Relaxed surfaces of TaNbSi4 (F222)

Miller indices refer to the conventional cell with roughly a = 8.3 Å, b = 4.8 Å, c = 8.7 Å. A slab's termination, or an adsorbate's site, needn't be the most stable one. Unless it was free, the lattice is the bulk crystal's, which may come from another functional.

A (311) slab (4 Nb, 16 Si and 4 Ta atoms), relaxed in RPBE with the first 12 atoms held:
24
Lattice="4.9763 0 0 1.4634 7.6485 0 0 0 22.814" pbc="T T F"
Si 5.111 3.839 6.295
Si 1.368 1.177 6.37
Nb 3.993 6.379 6.548
Si 3.827 0.963 6.773
Si 1.497 5.857 6.835
Ta 2.631 3.422 7.036
Si 2.781 7.467 8.567
Nb 5.123 2.293 8.679
Si 3.952 4.767 8.79
Si 1.463 4.515 9.162
Ta 5.269 6.991 9.271
Si 2.634 1.819 9.379
Si 3.956 3.305 11.012
Nb 2.821 5.792 11.1
Si 0.136 0.611 11.188
Si 2.621 0.375 11.547
Ta 1.465 2.854 11.662
Si 5.312 5.321 11.746
Nb 3.957 1.713 13.315
Si 1.579 6.928 13.537
Si 2.767 4.166 13.588
Ta 4.063 6.403 13.752
Si 1.483 1.29 14.048
Si 5.227 3.968 13.962

A (311) slab with H added as an adsorbate (1 H, 8 Nb, 32 Si and 8 Ta atoms), relaxed in RPBE with the first 24 atoms held:
49
Lattice="-3.5129 7.6485 0 -9.9527 0 0 0 0 22.814" pbc="T T F"
Si -9.818 3.839 6.295
Si -4.842 3.839 6.295
Si -8.585 1.177 6.37
Si -3.609 1.177 6.37
Nb -10.936 6.379 6.548
Nb -5.96 6.379 6.548
Si -6.125 0.963 6.773
Si -1.149 0.963 6.773
Si -8.455 5.857 6.835
Si -3.479 5.857 6.835
Ta -7.322 3.422 7.036
Ta -2.345 3.422 7.036
Si -12.148 7.467 8.567
Si -7.172 7.467 8.567
Nb -9.806 2.293 8.679
Nb -4.83 2.293 8.679
Si -10.977 4.767 8.79
Si -6.001 4.767 8.79
Si -8.489 4.515 9.162
Si -3.513 4.515 9.162
Ta -9.66 6.991 9.271
Ta -4.684 6.991 9.271
Si -7.318 1.819 9.379
Si -2.342 1.819 9.379
Si -10.967 3.3 11.012
Si -5.99 3.304 11.004
Nb -12.111 5.782 11.107
Nb -7.145 5.782 11.099
Si -9.818 0.603 11.19
Si -4.841 0.61 11.183
Si -7.335 0.369 11.533
Si -2.36 0.368 11.55
Ta -8.475 2.833 11.614
Ta -3.506 2.854 11.671
Si -9.615 5.3 11.811
Si -4.649 5.325 11.756
Nb -6.014 1.714 13.301
Nb -1.025 1.713 13.324
Si -3.411 6.936 13.488
Si -8.38 6.961 13.469
Si -7.245 4.156 13.606
Si -2.232 4.172 13.588
Ta -10.879 6.388 13.823
Ta -5.911 6.404 13.769
Si -8.476 1.316 14.037
Si -9.716 3.94 13.992
Si -4.76 3.968 13.967
Si -3.505 1.311 14.062
H -9.985 5.282 15.116

A (311) slab with H added as an adsorbate (1 H, 8 Nb, 32 Si and 8 Ta atoms), relaxed in RPBE with the first 24 atoms held:
49
Lattice="-3.5129 7.6485 0 -9.9527 0 0 0 0 22.814" pbc="T T F"
Si -9.818 3.839 6.295
Si -4.842 3.839 6.295
Si -8.585 1.177 6.37
Si -3.609 1.177 6.37
Nb -10.936 6.379 6.548
Nb -5.96 6.379 6.548
Si -6.125 0.963 6.773
Si -1.149 0.963 6.773
Si -8.455 5.857 6.835
Si -3.479 5.857 6.835
Ta -7.322 3.422 7.036
Ta -2.345 3.422 7.036
Si -12.148 7.467 8.567
Si -7.172 7.467 8.567
Nb -9.806 2.293 8.679
Nb -4.83 2.293 8.679
Si -10.977 4.767 8.79
Si -6.001 4.767 8.79
Si -8.489 4.515 9.162
Si -3.513 4.515 9.162
Ta -9.66 6.991 9.271
Ta -4.684 6.991 9.271
Si -7.318 1.819 9.379
Si -2.342 1.819 9.379
Si -10.973 3.307 11.004
Si -5.997 3.307 11.006
Nb -12.123 5.791 11.101
Nb -7.144 5.789 11.072
Si -9.821 0.612 11.18
Si -4.836 0.61 11.181
Si -7.332 0.369 11.544
Si -2.364 0.37 11.566
Ta -8.483 2.852 11.658
Ta -3.512 2.858 11.654
Si -9.62 5.324 11.753
Si -4.667 5.313 11.783
Nb -5.984 1.707 13.3
Nb -1.001 1.721 13.309
Si -8.333 6.937 13.45
Si -3.365 6.945 13.455
Si -7.155 4.157 13.562
Si -2.18 4.166 13.552
Ta -10.842 6.41 13.778
Ta -5.867 6.41 13.946
Si -3.472 1.326 14.042
Si -4.695 3.928 13.978
Si -9.663 3.976 13.957
Si -8.451 1.304 14.063
H -6.596 6.059 15.561
